Relaxed structures: Fd-3m YNi2(100) on I4/mmm Gd2BiO2(001)

5 cells of YNi2(100) on 8 of Gd2BiO2(001), with [031] along [1-10]; the film is strained by −2.2% and −2.2% in the plane and +2.3% along its normal. The learned potential PET-MAD placed the film on the substrate, for up to three pairs of terminations. DFT then relaxed up to 6 Å on each side of the interface, with the rest of the substrate held and the rest of the film rigid, and the same atoms of each slab alone.

The interface (16 Bi, 32 Gd, 70 Ni, 32 O and 35 Y atoms), relaxed in r2SCAN+rVV10:
185
Lattice="7.7642 7.7642 0 -7.7642 7.7642 0 0 0 38.4" pbc="T T F"
Gd -1.943 1.944 6.926
Gd 1.939 1.944 6.926
Gd -5.825 5.826 6.926
Gd -1.943 5.826 6.926
Gd 1.939 5.826 6.926
Gd 5.821 5.826 6.926
Gd -1.943 9.709 6.926
Gd 1.939 9.709 6.926
O -0.002 1.945 7.877
O -1.942 3.884 7.88
O 1.94 3.884 7.88
O -3.884 5.827 7.877
O -0.002 5.827 7.877
O 3.88 5.827 7.877
O -5.824 7.766 7.88
O -1.942 7.766 7.88
O 1.94 7.766 7.88
O 5.822 7.766 7.88
O -3.884 9.709 7.877
O -0.002 9.709 7.877
O 3.88 9.709 7.877
O -1.942 11.648 7.88
O 1.94 11.648 7.88
O -0.002 13.591 7.877
Gd -0.004 3.884 9.1
Gd 3.878 3.884 9.1
Gd -3.886 7.766 9.1
Gd -0.004 7.766 9.1
Gd 3.878 7.766 9.1
Gd 7.76 7.766 9.1
Gd -0.004 11.648 9.1
Gd 3.878 11.648 9.1
Bi -1.941 1.941 11.15
Bi 1.941 1.941 11.15
Bi -5.823 5.823 11.15
Bi -1.941 5.823 11.15
Bi 1.941 5.823 11.15
Bi 5.823 5.823 11.15
Bi -1.941 9.705 11.15
Bi 1.941 9.705 11.15
Gd -3.905 7.806 13.245
Gd -0.011 0.057 13.273
Gd 0.005 3.895 13.29
Gd 3.863 3.919 13.306
Gd 0.002 7.762 13.312
Gd 3.85 7.784 13.319
Gd -0.009 11.633 13.251
Gd 3.864 11.61 13.271
O -3.923 5.828 14.344
O -1.951 3.859 14.435
O -5.833 7.805 14.406
O -1.971 7.78 14.403
O -3.897 9.739 14.439
O -0.015 9.703 14.447
O 1.922 11.635 14.406
O -1.94 11.662 14.421
O 0.007 13.607 14.355
O -0.009 1.986 14.466
O 1.933 3.914 14.493
O -0.013 5.812 14.466
O 3.866 5.864 14.482
O 1.922 7.768 14.538
O 5.806 7.818 14.452
O 3.865 9.695 14.508
Gd -5.84 5.841 15.483
Gd -2.02 5.815 15.461
Gd -1.963 9.72 15.537
Gd -1.891 13.619 15.489
Gd 1.93 1.95 15.575
Gd -1.94 1.965 15.599
Gd 1.918 5.824 15.612
Gd 1.914 9.748 15.59
Bi -0.04 0.106 17.598
Bi -0.516 7.481 17.646
Bi 0.083 11.578 17.64
Bi -3.913 3.968 17.689
Bi 4.182 4.279 17.677
Bi -3.96 7.788 17.659
Bi 0.818 3.717 18.455
Bi 2.584 8.179 18.788
Y 5.453 7.242 19.609
Ni 2.054 10.95 19.605
Ni -0.953 1.841 19.655
Ni 2.804 5.531 19.657
Ni 0.523 6.311 19.715
Ni -6.494 8.807 19.743
Ni 4.327 10.062 19.688
Ni -1.931 7.228 19.797
Y 1.728 13.753 19.774
Ni -2.536 12.443 19.931
Y -1.798 4.556 19.958
Ni -0.326 11.904 20.022
Ni -4.141 7.891 20.077
Y -0.13 9.237 20.198
Y -4.428 10.526 20.3
Ni 0.496 2.531 21.506
Ni 1.264 4.765 21.457
Ni 2.012 7.192 21.456
Ni 7.492 7.908 21.489
Ni 2.74 9.431 21.472
Ni 3.584 11.793 21.455
Ni -3.395 6.331 21.617
Ni -1.052 13.403 21.628
Ni -2.617 8.693 21.677
Ni -1.828 11.039 21.698
Y 5.491 9.757 22.102
Y 3.965 5.391 22.197
Y -0.65 6.694 22.226
Y 0.969 11.473 22.293
Y -5.44 8.242 22.36
Ni 2.063 3.269 23.266
Ni -0.309 4.033 23.264
Ni -2.601 4.75 23.264
Ni -4.944 5.565 23.291
Ni 5.907 7.189 23.309
Ni 3.557 7.946 23.309
Ni 1.22 8.702 23.274
Ni -1.047 9.471 23.332
Ni -3.427 10.26 23.323
Ni 0.482 14.144 23.317
Y 0.032 1.367 24.138
Y 1.643 5.968 24.13
Y 3.247 10.618 24.133
Y -2.99 7.515 24.182
Y -1.479 12.201 24.177
Ni -1.847 3.262 25.095
Ni 3.587 4.038 25.092
Ni -1.071 5.591 25.092
Ni 4.364 6.368 25.095
Ni -5.73 7.144 25.092
Ni -0.294 7.921 25.095
Ni 5.14 8.697 25.092
Ni -4.953 9.473 25.095
Ni 0.482 10.249 25.092
Ni 1.258 12.579 25.095
Y 0.87 3.651 26.002
Y -3.789 5.204 26.002
Y 2.423 8.309 26.002
Y -2.236 9.862 26.002
Y -0.683 14.521 26.002
Ni -1.071 1.71 26.903
Ni 2.808 5.594 26.903
Ni 0.482 6.369 26.903
Ni -1.851 7.147 26.903
Ni -4.176 7.922 26.903
Ni -6.51 8.7 26.903
Ni 4.36 10.253 26.903
Ni 2.035 11.027 26.903
Ni -0.298 11.805 26.903
Ni -2.623 12.58 26.903
Y -1.458 4.428 27.776
Y 4.753 7.534 27.776
Y 0.095 9.087 27.776
Y -4.564 10.64 27.776
Y 1.648 13.745 27.776
Ni 0.476 2.473 28.744
Ni 1.262 4.831 28.746
Ni -3.397 6.384 28.746
Ni 2.029 7.131 28.744
Ni 7.473 7.937 28.746
Ni -2.629 8.684 28.744
Ni 2.814 9.489 28.746
Ni -1.844 11.042 28.746
Ni 3.582 11.79 28.744
Ni -1.077 13.342 28.744
Y 3.978 5.202 29.558
Y -0.681 6.755 29.558
Y -5.339 8.308 29.558
Y 5.53 9.861 29.558
Y 0.872 11.414 29.558
Ni 2.046 3.261 30.437
Ni -0.311 4.044 30.442
Ni -2.612 4.814 30.437
Ni -4.97 5.597 30.442
Ni 5.9 7.15 30.442
Ni 3.599 7.919 30.437
Ni 1.242 8.703 30.442
Ni -1.059 9.472 30.437
Ni -3.417 10.256 30.442
Ni 0.494 14.131 30.437
Y 0.097 1.323 31.523
Y 1.65 5.982 31.523
Y -3.008 7.535 31.523
Y 3.203 10.64 31.523
Y -1.456 12.193 31.523

The strained slab of Fd-3m YNi2(100) alone (70 Ni and 35 Y atoms), relaxed in r2SCAN+rVV10:
105
Lattice="7.7642 7.7642 0 -7.7642 7.7642 0 0 0 25.6" pbc="T T F"
Ni -1.086 1.733 6.979
Ni 2.764 5.625 6.98
Ni 0.467 6.392 6.979
Ni -1.894 7.178 6.98
Ni -4.192 7.945 6.979
Ni -6.553 8.731 6.98
Ni 4.317 10.284 6.98
Ni 2.019 11.05 6.979
Ni -0.341 11.837 6.98
Ni -2.639 12.603 6.979
Y -1.49 4.456 7.181
Y 4.721 7.561 7.181
Y 0.062 9.114 7.181
Y -4.596 10.667 7.181
Y 1.615 13.773 7.181
Ni 0.46 2.541 8.603
Ni 1.218 4.818 8.603
Ni -3.441 6.371 8.603
Ni 2.013 7.199 8.603
Ni 7.429 7.924 8.603
Ni -2.645 8.752 8.603
Ni 2.771 9.476 8.603
Ni -1.888 11.029 8.603
Ni 3.566 11.858 8.603
Ni -1.093 13.411 8.603
Y 3.945 5.232 9.382
Y -0.714 6.785 9.382
Y -5.372 8.338 9.382
Y 5.498 9.891 9.382
Y 0.839 11.444 9.382
Ni 2.001 3.293 10.355
Ni -0.323 4.066 10.355
Ni -2.658 4.845 10.355
Ni -4.982 5.619 10.355
Ni 5.888 7.172 10.355
Ni 3.554 7.951 10.355
Ni 1.23 8.725 10.355
Ni -1.105 9.504 10.355
Ni -3.429 10.277 10.355
Ni 0.448 14.162 10.355
Y 0.063 1.351 11.268
Y 1.616 6.009 11.268
Y -3.043 7.562 11.268
Y 3.168 10.668 11.268
Y -1.49 12.22 11.268
Ni -1.878 3.292 12.17
Ni 3.557 4.067 12.167
Ni -1.102 5.62 12.167
Ni 4.333 6.397 12.17
Ni -5.76 7.173 12.167
Ni -0.325 7.95 12.17
Ni 5.109 8.726 12.167
Ni -4.984 9.503 12.17
Ni 0.451 10.279 12.167
Ni 1.228 12.608 12.17
Y 0.839 3.68 13.077
Y -3.82 5.233 13.077
Y 2.392 8.339 13.077
Y -2.267 9.892 13.077
Y -0.714 14.55 13.077
Ni -1.101 1.74 13.978
Ni 2.777 5.623 13.978
Ni 0.451 6.398 13.978
Ni -1.882 7.176 13.978
Ni -4.207 7.951 13.978
Ni -6.54 8.729 13.978
Ni 4.33 10.282 13.978
Ni 2.004 11.057 13.978
Ni -0.329 11.835 13.978
Ni -2.654 12.61 13.978
Y -1.489 4.458 14.851
Y 4.722 7.563 14.851
Y 0.064 9.116 14.851
Y -4.595 10.669 14.851
Y 1.617 13.775 14.851
Ni 0.445 2.502 15.819
Ni 1.231 4.86 15.821
Ni -3.428 6.413 15.821
Ni 1.998 7.16 15.819
Ni 7.442 7.966 15.821
Ni -2.66 8.713 15.819
Ni 2.784 9.519 15.821
Ni -1.875 11.072 15.821
Ni 3.551 11.819 15.819
Ni -1.107 13.372 15.819
Y 3.947 5.232 16.633
Y -0.712 6.785 16.633
Y -5.37 8.337 16.633
Y 5.5 9.89 16.633
Y 0.841 11.443 16.633
Ni 2.016 3.29 17.512
Ni -0.342 4.074 17.517
Ni -2.643 4.843 17.512
Ni -5 5.627 17.517
Ni 5.869 7.179 17.517
Ni 3.568 7.949 17.512
Ni 1.211 8.732 17.517
Ni -1.09 9.502 17.512
Ni -3.448 10.285 17.517
Ni 0.463 14.16 17.512
Y 0.067 1.353 18.598
Y 1.619 6.011 18.598
Y -3.039 7.564 18.598
Y 3.172 10.67 18.598
Y -1.486 12.223 18.598

The interface (16 Bi, 32 Gd, 70 Ni, 32 O and 35 Y atoms), relaxed in r2SCAN+rVV10:
185
Lattice="7.7642 7.7642 0 -7.7642 7.7642 0 0 0 38.4" pbc="T T F"
Gd -1.943 1.944 7.114
Gd 1.939 1.944 7.114
Gd -5.825 5.826 7.114
Gd -1.943 5.826 7.114
Gd 1.939 5.826 7.114
Gd 5.821 5.826 7.114
Gd -1.943 9.709 7.114
Gd 1.939 9.709 7.114
O -0.002 1.945 8.065
O -1.942 3.884 8.068
O 1.94 3.884 8.068
O -3.884 5.827 8.065
O -0.002 5.827 8.065
O 3.88 5.827 8.065
O -5.824 7.766 8.068
O -1.942 7.766 8.068
O 1.94 7.766 8.068
O 5.822 7.766 8.068
O -3.884 9.709 8.065
O -0.002 9.709 8.065
O 3.88 9.709 8.065
O -1.942 11.648 8.068
O 1.94 11.648 8.068
O -0.002 13.591 8.065
Gd -0.004 3.884 9.288
Gd 3.878 3.884 9.288
Gd -3.886 7.766 9.288
Gd -0.004 7.766 9.288
Gd 3.878 7.766 9.288
Gd 7.76 7.766 9.288
Gd -0.004 11.648 9.288
Gd 3.878 11.648 9.288
Bi -1.941 1.941 11.338
Bi 1.941 1.941 11.338
Bi -5.823 5.823 11.338
Bi -1.941 5.823 11.338
Bi 1.941 5.823 11.338
Bi 5.823 5.823 11.338
Bi -1.941 9.705 11.338
Bi 1.941 9.705 11.338
Gd 0.003 0.017 13.401
Gd -3.883 3.894 13.419
Gd 0.012 3.894 13.381
Gd 3.861 3.889 13.367
Gd 0.003 7.802 13.446
Gd 3.861 7.796 13.431
Gd 0.006 11.647 13.395
Gd -3.872 7.763 13.452
O 1.942 3.895 14.547
O -1.965 11.678 14.513
O 0.011 1.95 14.571
O -1.925 3.881 14.569
O 0.021 5.847 14.57
O 3.872 5.84 14.566
O -5.821 7.774 14.623
O 5.821 7.778 14.616
O -3.901 9.714 14.592
O -0.005 9.731 14.624
O 3.876 9.723 14.611
O 1.945 11.655 14.582
O -0.009 13.605 14.556
O -3.872 5.823 14.659
O -1.936 7.781 14.679
O 1.93 7.808 14.668
Gd -1.918 1.962 15.647
Gd 5.802 5.811 15.626
Gd 1.9 13.593 15.648
Gd 1.924 1.985 15.674
Gd -1.891 5.794 15.658
Gd 1.957 5.814 15.66
Gd -1.966 9.789 15.656
Gd 1.941 9.762 15.729
Bi -0.187 11.848 17.707
Bi 0.378 4.13 17.904
Bi 3.47 3.709 18.039
Bi 4.101 10.73 18.084
Bi -7.143 7.693 18.319
Bi 3.394 7.665 18.358
Bi -2.594 6.107 18.729
Bi -1.207 9.113 18.677
Y 2.197 12.794 19.243
Y 5.538 5.643 19.476
Y -4.307 8.705 19.526
Y 0.533 6.712 19.592
Y -1.135 2.097 19.685
Ni 3.286 3.437 20.754
Ni 0.825 4.134 20.751
Ni 7.128 7.294 20.848
Ni 4.761 8.047 20.802
Ni 2.395 8.661 20.833
Ni -2.224 10.372 20.849
Ni -1.483 4.945 20.887
Ni 0.13 9.442 20.899
Ni -3.816 5.909 20.999
Ni -6.136 6.727 21.006
Y 4.1 10.863 21.404
Y 2.952 6.054 21.575
Y -0.152 12.166 21.565
Y -1.864 7.682 21.656
Y 1.238 1.532 21.773
Ni -0.739 3.373 22.524
Ni 0.149 5.713 22.527
Ni 5.599 6.477 22.52
Ni 6.25 8.876 22.515
Ni -2.929 11.962 22.514
Ni 0.913 7.976 22.596
Ni -3.824 9.653 22.564
Ni 1.655 10.331 22.561
Ni 2.394 12.739 22.578
Ni -4.571 7.377 22.678
Y 3.618 8.465 23.435
Y 2.052 3.85 23.471
Y -2.61 5.281 23.471
Y -1.075 9.979 23.493
Y 0.433 14.623 23.524
Ni 0.08 1.855 24.382
Ni -2.246 2.623 24.371
Ni 4.004 5.748 24.355
Ni 1.662 6.495 24.388
Ni -0.672 7.255 24.382
Ni -2.996 8.079 24.404
Ni -5.343 8.876 24.425
Ni 3.201 11.162 24.373
Ni 0.868 11.92 24.382
Ni -1.447 12.708 24.378
Y -0.285 4.563 25.298
Y -4.937 6.123 25.292
Y 5.899 7.687 25.306
Y 1.279 9.217 25.288
Y -3.396 10.796 25.29
Ni 1.653 2.629 26.201
Ni -3.005 4.182 26.201
Ni 2.43 4.958 26.204
Ni -2.228 6.511 26.204
Ni 3.206 7.287 26.201
Ni -6.887 8.064 26.204
Ni -1.452 8.84 26.201
Ni 3.983 9.617 26.204
Ni -0.676 11.17 26.204
Ni 0.1 13.499 26.201
Y -1.064 2.241 27.114
Y 5.147 5.346 27.114
Y 0.489 6.899 27.114
Y -4.17 8.452 27.114
Y 2.042 11.558 27.114
Ni 3.191 3.412 28.001
Ni 0.891 4.178 28
Ni -1.468 4.964 28.001
Ni -3.767 5.731 28
Ni -6.126 6.517 28.001
Ni 7.103 7.284 28
Ni 4.744 8.07 28.001
Ni 2.444 8.836 28
Ni 0.085 9.623 28.001
Ni -2.214 10.389 28
Y 1.266 1.465 28.956
Y 2.819 6.124 28.956
Y -1.84 7.677 28.956
Y 4.372 10.782 28.956
Y -0.287 12.335 28.956
Ni -0.667 3.43 29.736
Ni 0.094 5.71 29.735
Ni 5.544 6.535 29.736
Ni -4.564 7.263 29.735
Ni 0.885 8.088 29.736
Ni 6.305 8.816 29.735
Ni -3.773 9.641 29.736
Ni 1.647 10.368 29.735
Ni -3.012 11.921 29.735
Ni 2.438 12.747 29.736
Y 2.044 3.791 31.097
Y -2.614 5.344 31.097
Y 3.597 8.449 31.097
Y -1.061 10.002 31.097
Y 0.491 14.661 31.097
Ni 0.102 1.85 31.369
Ni -2.231 2.628 31.368
Ni 3.981 5.734 31.368
Ni 1.654 6.508 31.369
Ni -0.678 7.286 31.368
Ni -3.004 8.061 31.369
Ni -5.336 8.839 31.368
Ni 3.207 11.166 31.369
Ni 0.875 11.945 31.368
Ni -1.451 12.719 31.369

The strained slab of Fd-3m YNi2(100) alone (70 Ni and 35 Y atoms), relaxed in r2SCAN+rVV10:
105
Lattice="7.7642 7.7642 0 -7.7642 7.7642 0 0 0 25.92" pbc="T T F"
Y -1.621 9.625 6.576
Y -2.765 5.611 6.708
Y 0.7 6.901 7.588
Y 1.579 11.507 7.896
Y -0.499 2.365 7.965
Y -5.029 8.568 8.299
Y -1.627 13.039 8.333
Ni 0.086 9.455 8.624
Ni 3.188 3.46 8.704
Ni 0.977 4.377 8.743
Ni -1.349 4.995 8.718
Ni 1.388 14.024 8.733
Ni -4.026 5.765 8.8
Ni 7.23 7.619 8.796
Ni 4.807 8.108 8.831
Ni 2.452 8.77 8.756
Ni -2.385 10.372 8.756
Y 4.383 10.806 9.38
Y -1.892 7.709 9.491
Y 2.948 6.062 9.642
Ni -0.761 3.453 10.518
Ni 0.115 5.811 10.49
Ni 0.874 8.037 10.465
Ni 6.295 8.964 10.531
Ni -3.737 9.562 10.55
Ni 1.734 10.375 10.472
Ni -3.044 11.997 10.53
Ni 2.377 12.635 10.525
Ni 5.538 6.576 10.579
Ni -4.557 7.278 10.604
Y -0.88 10.462 11.038
Y 1.877 3.323 11.053
Y 0.488 14.698 11.117
Y -2.629 5.351 11.403
Y 3.59 8.514 11.412
Ni -2.241 2.677 12.328
Ni 3.952 5.731 12.337
Ni 1.664 6.507 12.3
Ni -0.684 7.351 12.277
Ni -2.969 8.097 12.312
Ni 3.203 11.174 12.315
Ni 0.043 1.836 12.384
Ni -5.328 8.79 12.396
Ni 0.913 11.999 12.379
Ni -1.463 12.804 12.364
Y -3.387 10.796 13.126
Y -0.196 4.599 13.15
Y -5.003 6.149 13.199
Y 5.966 7.686 13.2
Y 1.169 9.249 13.164
Ni 1.648 2.65 14.116
Ni -3.011 4.202 14.116
Ni 2.425 4.979 14.119
Ni -2.234 6.532 14.119
Ni 3.2 7.308 14.116
Ni -6.893 8.085 14.119
Ni -1.458 8.861 14.116
Ni 3.977 9.638 14.119
Ni -0.681 11.191 14.119
Ni 0.095 13.519 14.116
Y -1.069 2.261 15.029
Y 5.142 5.367 15.029
Y 0.483 6.92 15.029
Y -4.175 8.473 15.029
Y 2.036 11.578 15.029
Ni 3.185 3.432 15.916
Ni 0.886 4.199 15.915
Ni -1.473 4.985 15.916
Ni -3.773 5.752 15.915
Ni -6.132 6.538 15.916
Ni 7.097 7.304 15.915
Ni 4.738 8.091 15.916
Ni 2.439 8.857 15.915
Ni 0.079 9.644 15.916
Ni -2.22 10.41 15.915
Y 1.26 1.486 16.871
Y 2.813 6.145 16.871
Y -1.845 7.698 16.871
Y 4.366 10.803 16.871
Y -0.292 12.356 16.871
Ni -0.673 3.451 17.652
Ni 0.088 5.731 17.65
Ni 5.538 6.556 17.652
Ni -4.57 7.284 17.65
Ni 0.88 8.109 17.652
Ni 6.3 8.836 17.65
Ni -3.779 9.662 17.652
Ni 1.641 10.389 17.65
Ni -3.017 11.942 17.65
Ni 2.433 12.768 17.652
Y 2.039 3.811 19.012
Y -2.62 5.364 19.012
Y 3.591 8.47 19.012
Y -1.067 10.023 19.012
Y 0.486 14.681 19.012
Ni 0.096 1.87 19.284
Ni -2.236 2.649 19.283
Ni 3.975 5.754 19.283
Ni 1.649 6.529 19.284
Ni -0.683 7.307 19.283
Ni -3.01 8.082 19.284
Ni -5.342 8.86 19.283
Ni 3.202 11.187 19.284
Ni 0.869 11.966 19.283
Ni -1.457 12.74 19.284

The interface (16 Bi, 32 Gd, 70 Ni, 32 O and 35 Y atoms), relaxed in r2SCAN+rVV10:
185
Lattice="7.7642 7.7642 0 -7.7642 7.7642 0 0 0 40.32" pbc="T T F"
Bi -0.009 3.882 7.46
Bi 3.873 3.882 7.46
Bi -3.891 7.764 7.46
Bi -0.009 7.764 7.46
Bi 3.873 7.764 7.46
Bi 7.755 7.764 7.46
Bi -0.009 11.646 7.46
Bi 3.873 11.646 7.46
Gd 1.93 1.942 9.924
Gd -1.952 5.824 9.924
Gd 1.93 5.824 9.924
Gd 5.812 5.824 9.924
Gd -1.952 9.706 9.924
Gd 1.93 9.706 9.924
Gd 5.812 9.706 9.924
Gd 1.93 13.588 9.924
O -0.009 1.942 11.028
O -1.95 3.883 11.027
O 1.932 3.883 11.027
O -3.891 5.825 11.028
O -0.009 5.825 11.028
O 3.873 5.825 11.028
O -5.832 7.765 11.027
O -1.95 7.765 11.027
O 1.932 7.765 11.027
O 5.814 7.765 11.027
O -3.891 9.707 11.028
O -0.009 9.707 11.028
O 3.873 9.707 11.028
O -1.95 11.648 11.027
O 1.932 11.648 11.027
O -0.009 13.589 11.028
Gd -0.011 3.885 12.106
Gd 3.871 3.885 12.106
Gd -3.893 7.767 12.106
Gd -0.011 7.767 12.106
Gd 3.871 7.767 12.106
Gd 7.753 7.767 12.106
Gd -0.011 11.649 12.106
Gd 3.871 11.649 12.106
Bi -1.941 1.941 14.307
Bi 1.941 1.941 14.307
Bi -5.823 5.823 14.307
Bi -1.941 5.823 14.307
Bi 1.941 5.823 14.307
Bi 5.823 5.823 14.307
Bi -1.941 9.705 14.307
Bi 1.941 9.705 14.307
Gd 7.729 7.761 16.449
Gd 0.02 11.658 16.438
Gd 3.827 3.826 16.512
Gd -3.832 3.928 16.479
Gd -0.024 3.88 16.529
Gd 3.84 7.74 16.48
Gd -3.843 7.821 16.516
Gd 0.025 7.779 16.521
O -0.02 1.911 17.649
O -0.003 5.833 17.64
O 3.857 5.78 17.622
O -3.869 5.875 17.641
O 5.783 7.713 17.613
O -5.84 7.799 17.579
O 3.885 9.718 17.573
O -1.938 11.608 17.569
O 1.972 11.714 17.585
O -0.007 13.588 17.631
O 1.897 3.834 17.71
O -1.942 3.903 17.745
O -1.903 7.819 17.691
O 1.947 7.77 17.735
O 0.016 9.746 17.65
O -3.884 9.707 17.772
Gd -5.818 5.907 18.668
Gd 5.796 9.633 18.692
Gd 1.976 9.811 18.677
Gd -1.972 13.494 18.658
Gd 1.923 5.785 18.763
Gd -1.931 5.892 18.776
Gd -5.883 9.64 18.803
Gd -1.881 9.764 18.794
Ni -0.249 0.872 21.234
Ni -5.696 7.8 21.238
Ni 0.495 10.952 21.23
Ni -1.835 11.76 21.235
Ni 3.633 4.771 21.257
Ni -1.022 6.305 21.349
Ni -3.391 7.077 21.251
Ni 1.263 5.518 21.381
Ni 5.167 9.417 21.385
Ni 2.848 10.158 21.354
Y -0.616 3.575 21.76
Y 0.856 8.242 21.781
Y -3.789 9.805 21.837
Y 5.505 6.745 21.895
Y 2.536 12.83 21.893
Ni 1.305 1.658 22.91
Ni -1.842 7.887 22.947
Ni -1.069 10.16 22.905
Ni -0.268 12.538 22.92
Ni 0.513 14.806 22.924
Ni 2.079 3.939 22.962
Ni -2.596 5.507 22.97
Ni 2.844 6.317 22.983
Ni 3.584 8.609 23.009
Ni 4.419 10.976 23.009
Y 0.114 5.909 23.848
Y -4.542 7.463 23.806
Y 6.376 9.045 23.836
Y 1.632 10.543 23.825
Y -2.979 12.123 23.808
Ni 0.521 3.19 24.742
Ni -0.282 8.629 24.739
Ni -2.596 9.415 24.738
Ni -4.929 10.171 24.742
Ni 1.278 13.279 24.734
Ni -1.035 14.069 24.735
Ni -1.819 3.984 24.761
Ni -4.15 4.746 24.759
Ni 4.393 7.079 24.761
Ni 2.058 7.84 24.762
Y -0.665 11.349 25.648
Y 2.46 5.127 25.651
Y -2.22 6.698 25.651
Y -6.855 8.235 25.65
Y 4 9.794 25.65
Ni -1.044 2.417 26.563
Ni -0.268 4.746 26.56
Ni 5.167 5.523 26.563
Ni -4.926 6.299 26.56
Ni 0.509 7.076 26.563
Ni 5.943 7.852 26.56
Ni -4.15 8.629 26.563
Ni 1.285 9.405 26.56
Ni -3.374 10.958 26.56
Ni 2.062 11.734 26.563
Y 1.673 2.806 27.47
Y -2.986 4.359 27.47
Y 3.226 7.465 27.47
Y -1.433 9.018 27.47
Y 0.12 13.676 27.47
Ni -0.267 0.866 28.371
Ni 3.611 4.749 28.371
Ni 1.286 5.524 28.371
Ni -1.048 6.302 28.371
Ni -3.373 7.077 28.371
Ni -5.706 7.855 28.371
Ni 5.164 9.408 28.371
Ni 2.838 10.183 28.371
Ni 0.505 10.961 28.371
Ni -1.82 11.735 28.371
Y -0.655 3.584 29.244
Y 5.556 6.689 29.244
Y 0.898 8.242 29.244
Y -3.761 9.795 29.244
Y 2.451 12.9 29.244
Ni 1.28 1.628 30.212
Ni 2.065 3.986 30.214
Ni -2.594 5.539 30.214
Ni 2.832 6.286 30.212
Ni -1.826 7.839 30.212
Ni 3.618 8.645 30.214
Ni -1.041 10.198 30.214
Ni 4.385 10.945 30.212
Ni -0.273 12.498 30.212
Ni 0.512 14.856 30.214
Y 0.122 5.911 31.026
Y -4.536 7.463 31.026
Y 6.334 9.016 31.026
Y 1.675 10.569 31.026
Y -2.983 12.122 31.026
Ni 0.492 3.2 31.91
Ni -1.809 3.969 31.905
Ni -4.166 4.753 31.91
Ni 4.402 7.075 31.905
Ni 2.045 7.858 31.91
Ni -0.256 8.628 31.905
Ni -2.614 9.411 31.91
Ni -4.915 10.18 31.905
Ni 1.297 13.286 31.905
Ni -1.061 14.07 31.91
Y 2.454 5.137 32.991
Y -2.205 6.69 32.991
Y -6.864 8.243 32.991
Y 4.006 9.796 32.991
Y -0.652 11.348 32.991
